Relaxed structures from a DFT study of the reaction P (adatom) + Si (top layer) → P (top layer) + Si (adatom) (incorporation of an adatom) on clean Si(001)-2×1, strained by −3.0% in its plane

They can include metastable forms and reference structures, such as a clean host or a free molecule. Learned potentials proposed many of the starting structures, and made any amorphous part.

A slab (H32PSi112, net moment 1 μB), relaxed in r2SCAN+rVV10 with the first 64 atoms held:
145
Lattice="14.9135 0 0 0 14.9135 0 0 0 22.5" pbc="T T F"
H 1.864 0.753 6
H 5.593 0.753 6
H 9.321 0.753 6
H 13.049 0.753 6
H 1.864 2.975 6
H 5.593 2.975 6
H 9.321 2.975 6
H 13.049 2.975 6
H 1.864 4.482 6
H 5.593 4.482 6
H 9.321 4.482 6
H 13.049 4.482 6
H 1.864 6.704 6
H 5.593 6.704 6
H 9.321 6.704 6
H 13.049 6.704 6
H 1.864 8.21 6
H 5.593 8.21 6
H 9.321 8.21 6
H 13.049 8.21 6
H 1.864 10.432 6
H 5.593 10.432 6
H 9.321 10.432 6
H 13.049 10.432 6
H 1.864 11.938 6
H 5.593 11.938 6
H 9.321 11.938 6
H 13.049 11.938 6
H 1.864 14.16 6
H 5.593 14.16 6
H 9.321 14.16 6
H 13.049 14.16 6
Si 1.864 1.864 6.993
Si 5.593 1.864 6.993
Si 9.321 1.864 6.993
Si 13.049 1.864 6.993
Si 1.864 5.593 6.993
Si 5.593 5.593 6.993
Si 9.321 5.593 6.993
Si 13.049 5.593 6.993
Si 1.864 9.321 6.993
Si 5.593 9.321 6.993
Si 9.321 9.321 6.993
Si 13.049 9.321 6.993
Si 1.864 13.049 6.993
Si 5.593 13.049 6.993
Si 9.321 13.049 6.993
Si 13.049 13.049 6.993
Si 0 1.864 8.38
Si 3.728 1.864 8.38
Si 7.457 1.864 8.38
Si 11.185 1.864 8.38
Si 0 5.593 8.38
Si 3.728 5.593 8.38
Si 7.457 5.593 8.38
Si 11.185 5.593 8.38
Si 0 9.321 8.38
Si 3.728 9.321 8.38
Si 7.457 9.321 8.38
Si 11.185 9.321 8.38
Si 0 13.049 8.38
Si 3.728 13.049 8.38
Si 7.457 13.049 8.38
Si 11.185 13.049 8.38
Si 7.451 0.005 9.779
Si 11.234 0.002 9.782
Si 14.876 0.002 9.776
Si 3.754 3.73 9.768
Si 7.404 3.728 9.771
Si 11.203 3.727 9.761
Si 14.876 3.717 9.75
Si 3.776 7.46 9.759
Si 7.428 7.46 9.761
Si 11.243 7.456 9.755
Si 14.912 7.467 9.751
Si 3.754 11.184 9.772
Si 7.406 11.181 9.782
Si 11.203 11.185 9.771
Si 14.843 11.181 9.779
Si 3.781 14.911 9.764
Si 9.341 7.466 11.045
Si 9.348 0.031 11.112
Si 1.849 3.729 11.065
Si 9.303 3.726 11.074
Si 1.885 7.456 11.071
Si 1.842 11.185 11.062
Si 9.31 11.186 11.091
Si 1.878 14.911 11.06
Si 5.573 3.736 11.248
Si 13.047 3.682 11.197
Si 5.598 7.471 11.226
Si 13.09 7.482 11.198
Si 5.614 14.901 11.233
Si 13.057 0.005 11.273
Si 5.571 11.176 11.261
Si 13.005 11.173 11.268
Si 1.86 1.862 12.423
Si 1.839 5.59 12.433
Si 9.257 5.608 12.396
Si 1.857 9.324 12.43
Si 9.315 9.303 12.433
Si 1.858 13.049 12.425
Si 9.378 1.906 12.49
Si 13.119 5.581 12.527
Si 9.318 13.058 12.451
Si 5.561 1.853 12.65
Si 13.025 1.875 12.715
Si 5.546 5.619 12.658
Si 5.593 9.306 12.694
Si 13.027 9.291 12.699
Si 5.591 13.049 12.683
Si 13.035 13.043 12.696
Si 11.153 5.597 13.734
Si 7.511 1.907 13.935
Si 7.512 5.706 13.918
Si 3.63 1.74 13.977
Si 0.087 1.981 13.972
Si 0.046 5.47 13.974
Si 3.614 5.716 13.981
Si 3.63 9.192 13.987
Si 11.067 9.2 14.027
Si 7.579 9.315 13.962
Si 0.077 9.436 13.975
Si 0.084 12.928 13.981
Si 7.536 12.914 13.999
Si 3.633 13.164 13.976
Si 11.086 13.16 14.012
Si 11.097 1.878 14.091
Si 0.987 -0.001 14.722
Si 2.723 3.726 14.712
Si 0.953 7.445 14.721
Si 2.733 11.179 14.723
Si 10.142 11.186 14.77
Si 8.47 14.885 14.766
Si 8.108 3.807 15.124
Si 10.46 3.863 15.228
Si 10.22 7.313 15.181
P 7.917 7.476 15.275
Si 10.667 0.025 15.518
Si 0.516 3.728 15.507
Si 3.156 7.451 15.525
Si 7.935 11.111 15.476
Si 0.529 11.18 15.515
Si 3.191 14.908 15.515
Si 11.652 5.711 16.084

A slab (H32PSi112, net moment 1 μB), relaxed in r2SCAN+rVV10 with the first 64 atoms held:
145
Lattice="14.9135 0 0 0 14.9135 0 0 0 22.5" pbc="T T F"
H 1.864 0.753 6
H 5.593 0.753 6
H 9.321 0.753 6
H 13.049 0.753 6
H 1.864 2.975 6
H 5.593 2.975 6
H 9.321 2.975 6
H 13.049 2.975 6
H 1.864 4.482 6
H 5.593 4.482 6
H 9.321 4.482 6
H 13.049 4.482 6
H 1.864 6.704 6
H 5.593 6.704 6
H 9.321 6.704 6
H 13.049 6.704 6
H 1.864 8.21 6
H 5.593 8.21 6
H 9.321 8.21 6
H 13.049 8.21 6
H 1.864 10.432 6
H 5.593 10.432 6
H 9.321 10.432 6
H 13.049 10.432 6
H 1.864 11.938 6
H 5.593 11.938 6
H 9.321 11.938 6
H 13.049 11.938 6
H 1.864 14.16 6
H 5.593 14.16 6
H 9.321 14.16 6
H 13.049 14.16 6
Si 1.864 1.864 6.993
Si 5.593 1.864 6.993
Si 9.321 1.864 6.993
Si 13.049 1.864 6.993
Si 1.864 5.593 6.993
Si 5.593 5.593 6.993
Si 9.321 5.593 6.993
Si 13.049 5.593 6.993
Si 1.864 9.321 6.993
Si 5.593 9.321 6.993
Si 9.321 9.321 6.993
Si 13.049 9.321 6.993
Si 1.864 13.049 6.993
Si 5.593 13.049 6.993
Si 9.321 13.049 6.993
Si 13.049 13.049 6.993
Si 0 1.864 8.38
Si 3.728 1.864 8.38
Si 7.457 1.864 8.38
Si 11.185 1.864 8.38
Si 0 5.593 8.38
Si 3.728 5.593 8.38
Si 7.457 5.593 8.38
Si 11.185 5.593 8.38
Si 0 9.321 8.38
Si 3.728 9.321 8.38
Si 7.457 9.321 8.38
Si 11.185 9.321 8.38
Si 0 13.049 8.38
Si 3.728 13.049 8.38
Si 7.457 13.049 8.38
Si 11.185 13.049 8.38
Si 3.752 0.001 9.765
Si 3.785 3.729 9.77
Si 7.441 3.732 9.772
Si 11.241 3.73 9.777
Si 14.875 3.734 9.779
Si 14.872 7.445 9.751
Si 3.736 7.455 9.759
Si 7.395 7.455 9.764
Si 11.213 7.456 9.751
Si 0 11.195 9.75
Si 3.79 11.185 9.77
Si 7.435 11.189 9.768
Si 11.234 11.187 9.768
Si 7.415 14.907 9.786
Si 11.2 14.911 9.774
Si 14.846 14.912 9.775
Si 9.307 7.45 11.044
Si 1.844 0.004 11.06
Si 1.878 3.731 11.062
Si 9.343 3.733 11.083
Si 1.84 7.456 11.07
Si 1.889 11.185 11.069
Si 9.335 11.199 11.078
Si 9.315 14.888 11.11
Si 5.568 0.002 11.247
Si 5.62 3.727 11.247
Si 5.551 7.449 11.224
Si 13.044 7.418 11.201
Si 13.092 11.219 11.199
Si 13.01 -0.001 11.261
Si 13.055 3.746 11.28
Si 5.619 11.187 11.251
Si 1.861 1.867 12.425
Si 9.324 1.865 12.439
Si 1.855 5.591 12.432
Si 9.368 5.613 12.43
Si 1.838 9.322 12.435
Si 9.258 9.312 12.391
Si 1.865 13.055 12.424
Si 13.12 9.319 12.53
Si 9.324 13.021 12.5
Si 5.593 1.867 12.681
Si 13.039 1.866 12.692
Si 5.572 5.601 12.668
Si 13.008 5.62 12.728
Si 5.546 9.299 12.656
Si 13.045 13.037 12.693
Si 5.589 13.055 12.68
Si 11.152 9.312 13.732
Si 7.559 5.712 13.913
Si 7.514 9.23 13.91
Si 0.087 1.747 13.978
Si 7.549 1.774 13.983
Si 3.636 1.98 13.975
Si 11.084 1.974 13.999
Si 3.631 5.473 13.986
Si 0.076 5.715 13.984
Si 0.045 9.204 13.982
Si 3.616 9.431 13.977
Si 3.636 12.927 13.978
Si 7.533 13.122 13.993
Si 0.091 13.173 13.972
Si 11.041 5.595 14.068
Si 11.123 12.918 14.063
Si 0.985 3.733 14.725
Si 2.713 7.451 14.722
Si 0.967 11.18 14.716
Si 2.736 14.91 14.722
Si 8.461 3.752 14.768
Si 10.169 14.907 14.774
Si 8.031 11.146 15.109
Si 10.285 7.569 15.153
P 7.966 7.472 15.284
Si 10.378 11.015 15.253
Si 0.532 0.001 15.516
Si 3.188 3.723 15.517
Si 10.658 3.75 15.514
Si 0.506 7.463 15.518
Si 3.173 11.179 15.512
Si 7.959 14.912 15.494
Si 11.649 9.228 16.085

A slab (H32PSi112, net moment 1 μB), relaxed in r2SCAN+rVV10 with the first 64 atoms held:
145
Lattice="14.9135 0 0 0 14.9135 0 0 0 22.5" pbc="T T F"
H 1.864 0.753 6
H 5.593 0.753 6
H 9.321 0.753 6
H 13.049 0.753 6
H 1.864 2.975 6
H 5.593 2.975 6
H 9.321 2.975 6
H 13.049 2.975 6
H 1.864 4.482 6
H 5.593 4.482 6
H 9.321 4.482 6
H 13.049 4.482 6
H 1.864 6.704 6
H 5.593 6.704 6
H 9.321 6.704 6
H 13.049 6.704 6
H 1.864 8.21 6
H 5.593 8.21 6
H 9.321 8.21 6
H 13.049 8.21 6
H 1.864 10.432 6
H 5.593 10.432 6
H 9.321 10.432 6
H 13.049 10.432 6
H 1.864 11.938 6
H 5.593 11.938 6
H 9.321 11.938 6
H 13.049 11.938 6
H 1.864 14.16 6
H 5.593 14.16 6
H 9.321 14.16 6
H 13.049 14.16 6
Si 1.864 1.864 6.993
Si 5.593 1.864 6.993
Si 9.321 1.864 6.993
Si 13.049 1.864 6.993
Si 1.864 5.593 6.993
Si 5.593 5.593 6.993
Si 9.321 5.593 6.993
Si 13.049 5.593 6.993
Si 1.864 9.321 6.993
Si 5.593 9.321 6.993
Si 9.321 9.321 6.993
Si 13.049 9.321 6.993
Si 1.864 13.049 6.993
Si 5.593 13.049 6.993
Si 9.321 13.049 6.993
Si 13.049 13.049 6.993
Si 0 1.864 8.38
Si 3.728 1.864 8.38
Si 7.457 1.864 8.38
Si 11.185 1.864 8.38
Si 0 5.593 8.38
Si 3.728 5.593 8.38
Si 7.457 5.593 8.38
Si 11.185 5.593 8.38
Si 0 9.321 8.38
Si 3.728 9.321 8.38
Si 7.457 9.321 8.38
Si 11.185 9.321 8.38
Si 0 13.049 8.38
Si 3.728 13.049 8.38
Si 7.457 13.049 8.38
Si 11.185 13.049 8.38
Si 0 0.011 9.746
Si 3.786 0.001 9.764
Si 7.439 0.003 9.767
Si 11.231 -0.001 9.768
Si 3.758 3.732 9.765
Si 7.413 3.721 9.784
Si 11.204 3.722 9.773
Si 14.855 3.728 9.771
Si 3.783 7.455 9.764
Si 7.442 7.46 9.774
Si 11.246 7.459 9.767
Si 14.883 7.463 9.78
Si 3.742 11.18 9.765
Si 7.392 11.184 9.772
Si 11.193 11.189 9.766
Si 14.864 11.175 9.755
Si 1.887 0 11.065
Si 1.851 3.734 11.058
Si 9.314 3.701 11.104
Si 1.884 7.463 11.067
Si 9.357 7.478 11.073
Si 1.838 11.183 11.066
Si 9.29 11.172 11.078
Si 9.335 14.892 11.086
Si 13.093 0.04 11.192
Si 5.608 7.45 11.237
Si 5.554 11.156 11.242
Si 13.033 11.159 11.208
Si 5.615 14.909 11.235
Si 5.573 3.742 11.253
Si 13.02 3.736 11.252
Si 13.056 7.488 11.268
Si 1.872 1.87 12.419
Si 1.87 5.594 12.425
Si 9.307 5.599 12.405
Si 1.857 9.325 12.439
Si 1.829 13.05 12.427
Si 9.353 1.817 12.487
Si 9.32 9.331 12.454
Si 9.223 13.033 12.453
Si 13.11 13.066 12.54
Si 5.538 13.033 12.64
Si 5.573 1.865 12.658
Si 13.068 1.864 12.68
Si 5.61 5.604 12.695
Si 13.061 5.609 12.673
Si 5.601 9.292 12.684
Si 13.006 9.35 12.725
Si 11.148 13.069 13.755
Si 11.088 5.656 13.943
Si 3.636 1.737 13.98
Si 11.154 1.745 14.05
Si 0.104 1.993 13.971
Si 7.513 1.976 13.971
Si 0.096 5.481 13.975
Si 7.599 5.605 13.961
Si 3.645 5.708 13.98
Si 3.644 9.193 13.984
Si 7.573 9.308 13.96
Si 0.071 9.455 13.985
Si 7.43 12.809 13.987
Si 0.042 12.937 13.98
Si 3.608 13.151 13.96
Si 11.038 9.458 14.053
Si 2.742 3.726 14.721
Si 0.98 7.472 14.723
Si 2.721 11.168 14.717
Si 8.225 14.832 14.708
Si 0.974 14.908 14.71
Si 10.172 3.712 14.772
Si 10.269 7.509 15.109
Si 10.197 11.337 15.223
P 7.975 7.452 15.253
Si 10.493 14.775 15.31
Si 7.958 3.777 15.447
Si 0.537 3.735 15.517
Si 3.179 7.451 15.515
Si 7.833 11.074 15.516
Si 0.51 11.199 15.517
Si 3.178 14.894 15.506
Si 11.733 12.888 16.062

A slab (H32PSi112, net moment 1 μB), relaxed in r2SCAN+rVV10 with the first 64 atoms held:
145
Lattice="14.9135 0 0 0 14.9135 0 0 0 22.5" pbc="T T F"
H 1.864 0.753 6
H 5.593 0.753 6
H 9.321 0.753 6
H 13.049 0.753 6
H 1.864 2.975 6
H 5.593 2.975 6
H 9.321 2.975 6
H 13.049 2.975 6
H 1.864 4.482 6
H 5.593 4.482 6
H 9.321 4.482 6
H 13.049 4.482 6
H 1.864 6.704 6
H 5.593 6.704 6
H 9.321 6.704 6
H 13.049 6.704 6
H 1.864 8.21 6
H 5.593 8.21 6
H 9.321 8.21 6
H 13.049 8.21 6
H 1.864 10.432 6
H 5.593 10.432 6
H 9.321 10.432 6
H 13.049 10.432 6
H 1.864 11.938 6
H 5.593 11.938 6
H 9.321 11.938 6
H 13.049 11.938 6
H 1.864 14.16 6
H 5.593 14.16 6
H 9.321 14.16 6
H 13.049 14.16 6
Si 1.864 1.864 6.993
Si 5.593 1.864 6.993
Si 9.321 1.864 6.993
Si 13.049 1.864 6.993
Si 1.864 5.593 6.993
Si 5.593 5.593 6.993
Si 9.321 5.593 6.993
Si 13.049 5.593 6.993
Si 1.864 9.321 6.993
Si 5.593 9.321 6.993
Si 9.321 9.321 6.993
Si 13.049 9.321 6.993
Si 1.864 13.049 6.993
Si 5.593 13.049 6.993
Si 9.321 13.049 6.993
Si 13.049 13.049 6.993
Si 0 1.864 8.38
Si 3.728 1.864 8.38
Si 7.457 1.864 8.38
Si 11.185 1.864 8.38
Si 0 5.593 8.38
Si 3.728 5.593 8.38
Si 7.457 5.593 8.38
Si 11.185 5.593 8.38
Si 0 9.321 8.38
Si 3.728 9.321 8.38
Si 7.457 9.321 8.38
Si 11.185 9.321 8.38
Si 0 13.049 8.38
Si 3.728 13.049 8.38
Si 7.457 13.049 8.38
Si 11.185 13.049 8.38
Si 3.732 0.01 9.753
Si 7.416 0 9.772
Si 11.204 0.005 9.772
Si 14.852 0.002 9.77
Si 3.793 3.728 9.776
Si 7.429 3.727 9.766
Si 11.23 3.72 9.782
Si 14.89 3.729 9.762
Si 3.756 7.461 9.773
Si 7.399 7.461 9.771
Si 11.204 7.462 9.768
Si 14.857 7.457 9.767
Si 3.774 11.172 9.752
Si 7.446 11.181 9.765
Si 11.252 11.183 9.77
Si 14.902 11.184 9.763
Si 1.882 3.731 11.059
Si 9.317 3.676 11.085
Si 1.846 7.461 11.064
Si 9.297 7.493 11.073
Si 1.89 11.189 11.068
Si 9.353 11.195 11.071
Si 1.84 14.91 11.068
Si 9.309 14.906 11.094
Si 5.556 0.029 11.2
Si 13.025 0.001 11.249
Si 13.076 3.721 11.245
Si 13.025 7.459 11.24
Si 5.603 11.149 11.202
Si 13.09 11.187 11.24
Si 5.629 3.728 11.263
Si 5.578 7.481 11.261
Si 1.86 1.869 12.422
Si 1.865 5.594 12.422
Si 9.332 5.587 12.367
Si 1.87 9.324 12.43
Si 1.897 13.05 12.439
Si 9.424 13.042 12.443
Si 9.311 1.831 12.498
Si 9.312 9.35 12.463
Si 5.538 13.044 12.536
Si 5.594 1.853 12.692
Si 13.047 1.868 12.687
Si 5.578 5.613 12.679
Si 13.059 5.593 12.665
Si 5.618 9.336 12.723
Si 13.06 9.319 12.668
Si 13.077 13.045 12.668
Si 7.505 12.996 13.736
Si 11.083 5.458 13.935
Si 7.576 5.689 13.913
Si 0.091 1.735 13.981
Si 11.095 1.944 13.994
Si 3.633 1.988 13.968
Si 3.63 5.481 13.985
Si 0.091 5.704 13.977
Si 0.092 9.203 13.979
Si 7.593 9.393 14.043
Si 3.644 9.451 13.988
Si 11.123 9.525 13.983
Si 3.696 12.933 13.981
Si 11.153 12.936 13.986
Si 0.109 13.16 13.968
Si 7.511 1.725 14.066
Si 10.277 7.5 14.6
Si 0.993 3.718 14.721
Si 2.732 7.47 14.725
Si 1.009 11.182 14.718
Si 2.767 14.904 14.714
Si 8.474 3.717 14.789
Si 10.578 14.886 15.091
P 8.11 7.476 15.247
Si 8.359 11.299 15.256
Si 8.229 14.725 15.273
Si 3.197 3.727 15.518
Si 10.683 3.736 15.497
Si 0.529 7.454 15.512
Si 3.218 11.199 15.519
Si 0.563 14.899 15.51
Si 10.742 11.221 15.551
Si 6.883 12.956 16.055

A slab (H32PSi112, net moment 1 μB), relaxed in r2SCAN+rVV10 with the first 64 atoms held:
145
Lattice="14.9135 0 0 0 14.9135 0 0 0 22.5" pbc="T T F"
H 1.864 0.753 6
H 5.593 0.753 6
H 9.321 0.753 6
H 13.049 0.753 6
H 1.864 2.975 6
H 5.593 2.975 6
H 9.321 2.975 6
H 13.049 2.975 6
H 1.864 4.482 6
H 5.593 4.482 6
H 9.321 4.482 6
H 13.049 4.482 6
H 1.864 6.704 6
H 5.593 6.704 6
H 9.321 6.704 6
H 13.049 6.704 6
H 1.864 8.21 6
H 5.593 8.21 6
H 9.321 8.21 6
H 13.049 8.21 6
H 1.864 10.432 6
H 5.593 10.432 6
H 9.321 10.432 6
H 13.049 10.432 6
H 1.864 11.938 6
H 5.593 11.938 6
H 9.321 11.938 6
H 13.049 11.938 6
H 1.864 14.16 6
H 5.593 14.16 6
H 9.321 14.16 6
H 13.049 14.16 6
Si 1.864 1.864 6.993
Si 5.593 1.864 6.993
Si 9.321 1.864 6.993
Si 13.049 1.864 6.993
Si 1.864 5.593 6.993
Si 5.593 5.593 6.993
Si 9.321 5.593 6.993
Si 13.049 5.593 6.993
Si 1.864 9.321 6.993
Si 5.593 9.321 6.993
Si 9.321 9.321 6.993
Si 13.049 9.321 6.993
Si 1.864 13.049 6.993
Si 5.593 13.049 6.993
Si 9.321 13.049 6.993
Si 13.049 13.049 6.993
Si 0 1.864 8.38
Si 3.728 1.864 8.38
Si 7.457 1.864 8.38
Si 11.185 1.864 8.38
Si 0 5.593 8.38
Si 3.728 5.593 8.38
Si 7.457 5.593 8.38
Si 11.185 5.593 8.38
Si 0 9.321 8.38
Si 3.728 9.321 8.38
Si 7.457 9.321 8.38
Si 11.185 9.321 8.38
Si 0 13.049 8.38
Si 3.728 13.049 8.38
Si 7.457 13.049 8.38
Si 11.185 13.049 8.38
Si 0.001 11.175 9.749
Si 3.742 0.001 9.767
Si 7.396 0.002 9.775
Si 11.188 0.002 9.77
Si 14.863 0.011 9.754
Si 3.786 3.73 9.769
Si 7.446 3.726 9.777
Si 11.242 3.724 9.778
Si 14.878 3.724 9.778
Si 3.745 7.456 9.757
Si 7.411 7.464 9.775
Si 11.222 7.459 9.757
Si 14.853 7.459 9.773
Si 3.79 11.183 9.769
Si 7.434 11.18 9.769
Si 11.234 11.185 9.766
Si 9.288 0.008 11.09
Si 1.88 3.722 11.062
Si 9.35 3.675 11.095
Si 1.847 7.454 11.061
Si 9.33 7.486 11.064
Si 1.889 11.19 11.069
Si 9.336 11.218 11.078
Si 1.836 14.911 11.067
Si 5.555 0.005 11.243
Si 13.034 0.036 11.205
Si 5.619 3.729 11.246
Si 5.561 7.461 11.23
Si 5.616 11.188 11.25
Si 13.093 11.158 11.194
Si 13.059 3.697 11.276
Si 13.019 7.456 11.256
Si 1.853 1.862 12.432
Si 1.862 5.589 12.421
Si 9.344 5.594 12.374
Si 1.868 9.318 12.421
Si 9.354 9.354 12.44
Si 1.827 13.05 12.439
Si 9.34 1.837 12.511
Si 13.098 13.047 12.537
Si 9.215 13.063 12.452
Si 12.998 1.834 12.737
Si 5.587 1.871 12.677
Si 5.57 5.609 12.667
Si 13.053 5.586 12.678
Si 5.572 9.306 12.672
Si 13.058 9.332 12.681
Si 5.563 13.055 12.671
Si 11.133 13.051 13.744
Si 7.571 5.669 13.893
Si 7.562 9.27 13.914
Si 0.072 1.732 13.982
Si 7.514 1.726 14.005
Si 3.633 1.984 13.976
Si 11.088 5.427 13.965
Si 3.629 5.479 13.984
Si 0.091 5.702 13.978
Si 0.097 9.199 13.97
Si 3.63 9.45 13.989
Si 11.129 9.511 14.036
Si 3.615 12.941 13.967
Si 7.481 13.142 13.998
Si 0.028 13.165 13.982
Si 11.056 1.809 14.107
Si 10.258 7.462 14.644
Si 2.717 0.006 14.718
Si 0.984 3.711 14.723
Si 2.725 7.464 14.723
Si 0.961 11.198 14.716
Si 8.436 3.694 14.759
Si 8.043 11.188 15.13
P 8.073 7.453 15.235
Si 10.266 14.776 15.227
Si 10.396 11.361 15.305
Si 3.188 3.727 15.515
Si 10.637 3.695 15.509
Si 0.522 7.454 15.516
Si 3.167 11.205 15.514
Si 0.508 14.902 15.515
Si 7.892 14.885 15.534
Si 11.743 13.144 16.056

A slab (H32PSi112, net moment 1 μB), relaxed in r2SCAN+rVV10 with the first 64 atoms held:
145
Lattice="14.9135 0 0 0 14.9135 0 0 0 22.5" pbc="T T F"
H 1.864 0.753 6
H 5.593 0.753 6
H 9.321 0.753 6
H 13.049 0.753 6
H 1.864 2.975 6
H 5.593 2.975 6
H 9.321 2.975 6
H 13.049 2.975 6
H 1.864 4.482 6
H 5.593 4.482 6
H 9.321 4.482 6
H 13.049 4.482 6
H 1.864 6.704 6
H 5.593 6.704 6
H 9.321 6.704 6
H 13.049 6.704 6
H 1.864 8.21 6
H 5.593 8.21 6
H 9.321 8.21 6
H 13.049 8.21 6
H 1.864 10.432 6
H 5.593 10.432 6
H 9.321 10.432 6
H 13.049 10.432 6
H 1.864 11.938 6
H 5.593 11.938 6
H 9.321 11.938 6
H 13.049 11.938 6
H 1.864 14.16 6
H 5.593 14.16 6
H 9.321 14.16 6
H 13.049 14.16 6
Si 1.864 1.864 6.993
Si 5.593 1.864 6.993
Si 9.321 1.864 6.993
Si 13.049 1.864 6.993
Si 1.864 5.593 6.993
Si 5.593 5.593 6.993
Si 9.321 5.593 6.993
Si 13.049 5.593 6.993
Si 1.864 9.321 6.993
Si 5.593 9.321 6.993
Si 9.321 9.321 6.993
Si 13.049 9.321 6.993
Si 1.864 13.049 6.993
Si 5.593 13.049 6.993
Si 9.321 13.049 6.993
Si 13.049 13.049 6.993
Si 0 1.864 8.38
Si 3.728 1.864 8.38
Si 7.457 1.864 8.38
Si 11.185 1.864 8.38
Si 0 5.593 8.38
Si 3.728 5.593 8.38
Si 7.457 5.593 8.38
Si 11.185 5.593 8.38
Si 0 9.321 8.38
Si 3.728 9.321 8.38
Si 7.457 9.321 8.38
Si 11.185 9.321 8.38
Si 0 13.049 8.38
Si 3.728 13.049 8.38
Si 7.457 13.049 8.38
Si 11.185 13.049 8.38
Si 7.408 7.447 9.749
Si 7.457 11.197 9.74
Si 7.398 0 9.773
Si 11.205 0.001 9.763
Si 3.783 3.732 9.782
Si 7.416 3.732 9.774
Si 11.243 3.725 9.769
Si 14.903 3.732 9.781
Si 3.729 7.459 9.767
Si 11.207 7.454 9.751
Si 14.845 7.456 9.773
Si 3.779 11.183 9.767
Si 11.244 11.186 9.766
Si 14.892 11.187 9.768
Si 3.753 14.909 9.775
Si 14.87 14.908 9.782
Si 9.305 7.455 11.042
Si 9.303 0.004 11.067
Si 1.894 3.747 11.103
Si 9.33 3.717 11.054
Si 1.826 7.436 11.083
Si 1.88 11.164 11.077
Si 9.339 11.193 11.06
Si 1.86 14.894 11.099
Si 13.022 0.006 11.239
Si 13.073 3.727 11.25
Si 5.578 7.423 11.197
Si 13.005 7.437 11.24
Si 5.645 11.221 11.191
Si 13.069 11.178 11.244
Si 5.569 0.013 11.259
Si 5.606 3.759 11.28
Si 1.877 1.859 12.444
Si 9.326 1.866 12.431
Si 9.349 5.589 12.387
Si 1.778 9.308 12.447
Si 9.33 9.32 12.393
Si 9.333 13.052 12.425
Si 1.892 5.608 12.491
Si 5.66 9.324 12.53
Si 1.906 13.005 12.47
Si 5.598 1.881 12.694
Si 13.056 1.861 12.682
Si 5.545 5.636 12.732
Si 13.033 5.583 12.686
Si 12.984 9.304 12.657
Si 5.626 13.045 12.676
Si 13.036 13.053 12.659
Si 3.705 9.339 13.75
Si 7.574 5.711 13.911
Si 7.547 9.21 13.918
Si 0.099 1.739 13.984
Si 7.557 1.771 13.987
Si 3.651 2.018 14.004
Si 11.102 1.983 13.98
Si 11.058 5.505 13.965
Si 0.072 5.698 13.979
Si 14.895 9.104 13.98
Si 11.037 9.407 13.963
Si 3.706 12.948 14.027
Si 11.098 12.937 13.98
Si 0.072 13.157 13.959
Si 7.57 13.156 13.98
Si 3.602 5.646 14.094
Si 10.199 0.005 14.725
Si 0.988 3.729 14.738
Si 0.792 11.111 14.679
Si 8.468 11.168 14.746
Si 2.764 0.025 14.757
Si 8.482 3.748 14.754
Si 10.388 7.456 15.044
Si 2.817 7.594 15.215
P 8.067 7.46 15.278
Si 3.058 11.058 15.297
Si 7.996 0.004 15.513
Si 10.685 3.744 15.499
Si 3.185 3.779 15.514
Si 0.443 7.423 15.548
Si 10.673 11.171 15.495
Si 0.551 14.892 15.503
Si 4.313 9.188 16.057
